Relaxed structures from a DFT study of Al(N(CH3)2)Cp adsorbed on Al-terminated RuAl(100)

They can include metastable forms and reference structures, such as a clean host or a free molecule. Learned potentials proposed many of the starting structures, and made any amorphous part.

A slab (Al49C7H11NRu36), relaxed in rev-vdW-DF2 with the first 48 atoms held:
104
Lattice="10.7907 0 0 -4.1503 9.9606 0 0 0 27.5" pbc="T T F"
Al 0 0 6
Al 4.15 0.83 6
Al 8.3 1.66 6
Al 1.66 2.49 6
Al 5.81 3.32 6
Al -0.83 4.15 6
Al 3.32 4.98 6
Al 7.471 5.81 6
Al 0.83 6.64 6
Al 4.98 7.471 6
Al -1.66 8.3 6
Al 2.49 9.131 6
Ru 2.075 0.415 7.496
Ru 6.225 1.245 7.496
Ru -0.415 2.075 7.496
Ru 3.735 2.905 7.496
Ru 7.886 3.735 7.496
Ru 1.245 4.565 7.496
Ru 5.395 5.395 7.496
Ru -1.245 6.225 7.496
Ru 2.905 7.056 7.496
Ru 7.055 7.886 7.496
Ru 0.415 8.716 7.496
Ru 4.565 9.546 7.496
Al 0 0 8.993
Al 4.15 0.83 8.993
Al 8.3 1.66 8.993
Al 1.66 2.49 8.993
Al 5.81 3.32 8.993
Al -0.83 4.15 8.993
Al 3.32 4.98 8.993
Al 7.471 5.81 8.993
Al 0.83 6.64 8.993
Al 4.98 7.471 8.993
Al -1.66 8.3 8.993
Al 2.49 9.131 8.993
Ru 2.075 0.415 10.489
Ru 6.225 1.245 10.489
Ru -0.415 2.075 10.489
Ru 3.735 2.905 10.489
Ru 7.886 3.735 10.489
Ru 1.245 4.565 10.489
Ru 5.395 5.395 10.489
Ru -1.245 6.225 10.489
Ru 2.905 7.056 10.489
Ru 7.055 7.886 10.489
Ru 0.415 8.716 10.489
Ru 4.565 9.546 10.489
Al 0.004 0.002 11.957
Al 4.147 0.862 12.004
Al 8.291 1.659 11.96
Al 1.702 2.497 12.013
Al 5.776 3.314 12.015
Al -0.825 4.154 11.954
Al 3.329 4.95 12.006
Al 7.458 5.808 11.96
Al 0.836 6.632 11.959
Al 4.977 7.456 11.964
Al -1.661 8.316 11.962
Al 2.485 9.14 11.964
Ru 2.069 0.439 13.525
Ru 6.223 1.259 13.539
Ru -0.41 2.076 13.484
Ru 7.896 3.742 13.501
Ru 1.246 4.546 13.511
Ru 5.386 5.379 13.546
Ru -1.247 6.238 13.5
Ru 2.901 7.063 13.515
Ru 7.052 7.89 13.495
Ru 0.415 8.704 13.509
Ru 4.564 9.537 13.506
Ru 3.745 2.908 13.839
Al -0.002 0.003 14.772
Al 8.333 1.658 14.756
Al -0.831 4.155 14.762
Al 7.477 5.827 14.758
Al 0.822 6.613 14.771
Al 4.988 7.462 14.779
Al -1.678 8.32 14.775
Al 2.489 9.146 14.778
Al 4.146 0.723 14.858
Al 3.261 5.076 14.889
Al 1.524 2.477 15.021
Al 5.977 3.351 14.956
Al 3.837 2.949 16.487
N 5.713 3.309 16.953
C 1.71 2.63 17.071
H 6.118 1.244 17.243
H 5.367 5.383 17.233
H 1.768 4.896 17.383
H 0.691 2.478 17.506
C 2.325 3.969 17.544
H 7.058 4.87 17.516
H 7.51 2.321 17.555
C 5.994 4.579 17.643
H 2.581 0.597 17.666
C 2.744 1.675 17.709
C 6.41 2.219 17.658
H 6.164 2.232 18.733
H 5.79 4.489 18.723
C 2.951 3.686 18.846
C 3.197 2.338 18.941
H 3.291 4.447 19.55
H 3.764 1.851 19.736

A slab (Al49C7H11NRu36), relaxed in rev-vdW-DF2 with the first 48 atoms held:
104
Lattice="10.7907 0 0 -4.1503 9.9606 0 0 0 27.5" pbc="T T F"
Al 0 0 6
Al 4.15 0.83 6
Al 8.3 1.66 6
Al 1.66 2.49 6
Al 5.81 3.32 6
Al -0.83 4.15 6
Al 3.32 4.98 6
Al 7.471 5.81 6
Al 0.83 6.64 6
Al 4.98 7.471 6
Al -1.66 8.3 6
Al 2.49 9.131 6
Ru 2.075 0.415 7.496
Ru 6.225 1.245 7.496
Ru -0.415 2.075 7.496
Ru 3.735 2.905 7.496
Ru 7.886 3.735 7.496
Ru 1.245 4.565 7.496
Ru 5.395 5.395 7.496
Ru -1.245 6.225 7.496
Ru 2.905 7.056 7.496
Ru 7.055 7.886 7.496
Ru 0.415 8.716 7.496
Ru 4.565 9.546 7.496
Al 0 0 8.993
Al 4.15 0.83 8.993
Al 8.3 1.66 8.993
Al 1.66 2.49 8.993
Al 5.81 3.32 8.993
Al -0.83 4.15 8.993
Al 3.32 4.98 8.993
Al 7.471 5.81 8.993
Al 0.83 6.64 8.993
Al 4.98 7.471 8.993
Al -1.66 8.3 8.993
Al 2.49 9.131 8.993
Ru 2.075 0.415 10.489
Ru 6.225 1.245 10.489
Ru -0.415 2.075 10.489
Ru 3.735 2.905 10.489
Ru 7.886 3.735 10.489
Ru 1.245 4.565 10.489
Ru 5.395 5.395 10.489
Ru -1.245 6.225 10.489
Ru 2.905 7.056 10.489
Ru 7.055 7.886 10.489
Ru 0.415 8.716 10.489
Ru 4.565 9.546 10.489
Al 8.319 1.661 11.949
Al 3.32 4.978 11.949
Al 4.127 0.823 11.997
Al 1.67 2.463 11.992
Al 5.802 3.317 11.952
Al -0.829 4.143 11.95
Al 7.474 5.818 11.954
Al 0.825 6.653 11.953
Al 4.993 7.475 11.956
Al -1.67 8.326 12.01
Al 2.467 9.126 11.953
Al -4.125 9.959 11.997
Ru 6.253 1.251 13.495
Ru -0.383 2.066 13.517
Ru 3.72 2.891 13.523
Ru 7.882 3.723 13.501
Ru 1.247 4.571 13.485
Ru 5.395 5.396 13.488
Ru -1.245 6.211 13.51
Ru 2.909 7.062 13.509
Ru 7.081 7.902 13.548
Ru 0.372 8.724 13.541
Ru 4.537 9.541 13.493
Ru 2.074 0.424 14.159
Al 0.847 6.629 14.747
Al 8.329 1.675 14.773
Al 5.8 3.334 14.77
Al -0.839 4.144 14.755
Al 3.332 4.987 14.757
Al 7.455 5.785 14.753
Al 4.991 7.46 14.766
Al 2.462 9.118 14.768
Al 4.337 0.879 14.861
Al 1.629 2.677 14.923
Al 6.451 9.927 14.86
Al -1.62 8.069 15.008
Al 2.112 0.23 16.564
N -1.67 8.316 17.04
H 1.406 4.138 17.306
H 7.071 7.816 17.279
H 0.419 8.621 17.28
C 1.581 3.119 17.649
H -2.584 6.487 17.642
H -0.136 6.96 17.634
C -2.744 7.581 17.727
C -0.398 8.034 17.725
H -0.489 2.289 17.787
H 3.806 3.048 17.844
C 0.581 2.165 17.946
C 2.84 2.564 17.976
C 1.207 0.993 18.43
C 2.64 1.247 18.451
H -2.772 7.832 18.804
H -0.464 8.27 18.804
H 0.703 0.14 18.883
H 3.393 0.616 18.92

A slab (Al49C7H11NRu36), relaxed in rev-vdW-DF2 with the first 48 atoms held:
104
Lattice="10.7907 0 0 -4.1503 9.9606 0 0 0 27.5" pbc="T T F"
Al 0 0 6
Al 4.15 0.83 6
Al 8.3 1.66 6
Al 1.66 2.49 6
Al 5.81 3.32 6
Al -0.83 4.15 6
Al 3.32 4.98 6
Al 7.471 5.81 6
Al 0.83 6.64 6
Al 4.98 7.471 6
Al -1.66 8.3 6
Al 2.49 9.131 6
Ru 2.075 0.415 7.496
Ru 6.225 1.245 7.496
Ru -0.415 2.075 7.496
Ru 3.735 2.905 7.496
Ru 7.886 3.735 7.496
Ru 1.245 4.565 7.496
Ru 5.395 5.395 7.496
Ru -1.245 6.225 7.496
Ru 2.905 7.056 7.496
Ru 7.055 7.886 7.496
Ru 0.415 8.716 7.496
Ru 4.565 9.546 7.496
Al 0 0 8.993
Al 4.15 0.83 8.993
Al 8.3 1.66 8.993
Al 1.66 2.49 8.993
Al 5.81 3.32 8.993
Al -0.83 4.15 8.993
Al 3.32 4.98 8.993
Al 7.471 5.81 8.993
Al 0.83 6.64 8.993
Al 4.98 7.471 8.993
Al -1.66 8.3 8.993
Al 2.49 9.131 8.993
Ru 2.075 0.415 10.489
Ru 6.225 1.245 10.489
Ru -0.415 2.075 10.489
Ru 3.735 2.905 10.489
Ru 7.886 3.735 10.489
Ru 1.245 4.565 10.489
Ru 5.395 5.395 10.489
Ru -1.245 6.225 10.489
Ru 2.905 7.056 10.489
Ru 7.055 7.886 10.489
Ru 0.415 8.716 10.489
Ru 4.565 9.546 10.489
Al -0.833 4.149 11.95
Al 4.974 7.488 11.948
Al 4.178 0.831 12.01
Al 8.271 1.658 11.992
Al 1.673 2.49 11.953
Al 5.813 3.296 11.997
Al 3.325 4.957 11.953
Al 7.471 5.801 11.953
Al 0.829 6.654 11.956
Al -1.654 8.306 11.954
Al 2.479 9.153 11.997
Al 6.633 9.959 11.95
Ru 2.061 0.409 13.509
Ru -0.411 2.079 13.485
Ru 3.759 2.869 13.54
Ru 7.878 3.716 13.524
Ru 1.249 4.571 13.508
Ru 5.389 5.423 13.495
Ru -1.245 6.225 13.489
Ru 2.912 7.027 13.494
Ru 7.045 7.877 13.501
Ru 0.42 8.746 13.549
Ru 4.544 9.572 13.517
Ru 6.234 1.247 14.159
Al 1.643 2.502 14.746
Al -0.828 4.163 14.758
Al 3.319 4.949 14.768
Al 7.487 5.806 14.77
Al 0.816 6.646 14.766
Al 4.983 7.502 14.772
Al -1.678 8.277 14.753
Al 6.639 9.949 14.754
Al 8.485 1.702 14.923
Al 5.784 3.511 14.86
Al 2.532 8.943 14.86
Al 3.92 0.78 15.007
Al 6.039 1.207 16.564
N 4.165 0.835 17.04
H 9.933 1.967 17.302
H 3.658 2.885 17.274
H 0.329 8.71 17.284
H 2.332 1.745 17.637
C 8.919 1.767 17.646
H -1.334 9.257 17.635
C 3.425 1.908 17.724
C -0.262 9.525 17.727
H 8.051 3.818 17.816
H 4.74 9.499 17.81
C 8.39 0.493 17.958
C 7.948 2.744 17.961
C 7.071 0.661 18.44
C 6.79 2.089 18.441
H 3.673 1.939 18.801
H -0.027 9.595 18.806
H 5.93 2.57 18.905
H 2.305 9.849 18.9

A slab (Al49C7H11NRu36), relaxed in rev-vdW-DF2 with the first 48 atoms held:
104
Lattice="10.7907 0 0 -4.1503 9.9606 0 0 0 27.5" pbc="T T F"
Al 0 0 6
Al 4.15 0.83 6
Al 8.3 1.66 6
Al 1.66 2.49 6
Al 5.81 3.32 6
Al -0.83 4.15 6
Al 3.32 4.98 6
Al 7.471 5.81 6
Al 0.83 6.64 6
Al 4.98 7.471 6
Al -1.66 8.3 6
Al 2.49 9.131 6
Ru 2.075 0.415 7.496
Ru 6.225 1.245 7.496
Ru -0.415 2.075 7.496
Ru 3.735 2.905 7.496
Ru 7.886 3.735 7.496
Ru 1.245 4.565 7.496
Ru 5.395 5.395 7.496
Ru -1.245 6.225 7.496
Ru 2.905 7.056 7.496
Ru 7.055 7.886 7.496
Ru 0.415 8.716 7.496
Ru 4.565 9.546 7.496
Al 0 0 8.993
Al 4.15 0.83 8.993
Al 8.3 1.66 8.993
Al 1.66 2.49 8.993
Al 5.81 3.32 8.993
Al -0.83 4.15 8.993
Al 3.32 4.98 8.993
Al 7.471 5.81 8.993
Al 0.83 6.64 8.993
Al 4.98 7.471 8.993
Al -1.66 8.3 8.993
Al 2.49 9.131 8.993
Ru 2.075 0.415 10.489
Ru 6.225 1.245 10.489
Ru -0.415 2.075 10.489
Ru 3.735 2.905 10.489
Ru 7.886 3.735 10.489
Ru 1.245 4.565 10.489
Ru 5.395 5.395 10.489
Ru -1.245 6.225 10.489
Ru 2.905 7.056 10.489
Ru 7.055 7.886 10.489
Ru 0.415 8.716 10.489
Ru 4.565 9.546 10.489
Al 0.003 0.002 11.95
Al 0.836 6.624 11.948
Al 4.147 0.855 11.997
Al 8.287 1.66 11.953
Al 1.689 2.492 11.992
Al 5.783 3.32 12.01
Al -0.823 4.152 11.95
Al 3.331 4.957 11.997
Al 7.464 5.805 11.954
Al 4.982 7.457 11.956
Al -1.661 8.31 11.953
Al 2.485 9.154 11.953
Ru 2.082 0.435 13.525
Ru 6.201 1.282 13.54
Ru -0.419 2.071 13.486
Ru 7.899 3.742 13.51
Ru 1.266 4.54 13.516
Ru 5.39 5.366 13.549
Ru -1.235 6.234 13.5
Ru 2.898 7.084 13.493
Ru 7.055 7.887 13.489
Ru 0.421 8.688 13.496
Ru 4.561 9.54 13.509
Ru 3.727 2.904 14.159
Al 8.318 1.648 14.747
Al -0.828 4.163 14.754
Al 7.488 5.835 14.753
Al 0.827 6.609 14.772
Al 4.994 7.465 14.766
Al -1.677 8.305 14.77
Al 2.491 9.162 14.768
Al 6.639 9.949 14.759
Al 4.177 0.64 14.861
Al 1.475 2.449 14.924
Al 3.278 5.169 14.859
Al 6.04 3.371 15.008
Al 3.919 2.948 16.565
N 5.793 3.32 17.04
H 6.298 1.271 17.279
H 0.018 2.217 17.307
H 5.486 5.408 17.28
H 7.626 2.41 17.639
H 7.147 4.855 17.635
C 6.532 2.248 17.726
C 1.032 2.412 17.651
C 6.074 4.593 17.726
H 1.891 0.356 17.82
H 1.072 4.64 17.813
C 1.999 1.429 17.964
C 1.569 3.683 17.961
C 3.162 2.079 18.442
C 2.887 3.509 18.441
H 6.284 2.22 18.804
H 5.836 4.526 18.804
H 4.019 1.593 18.907
H 3.508 4.278 18.899
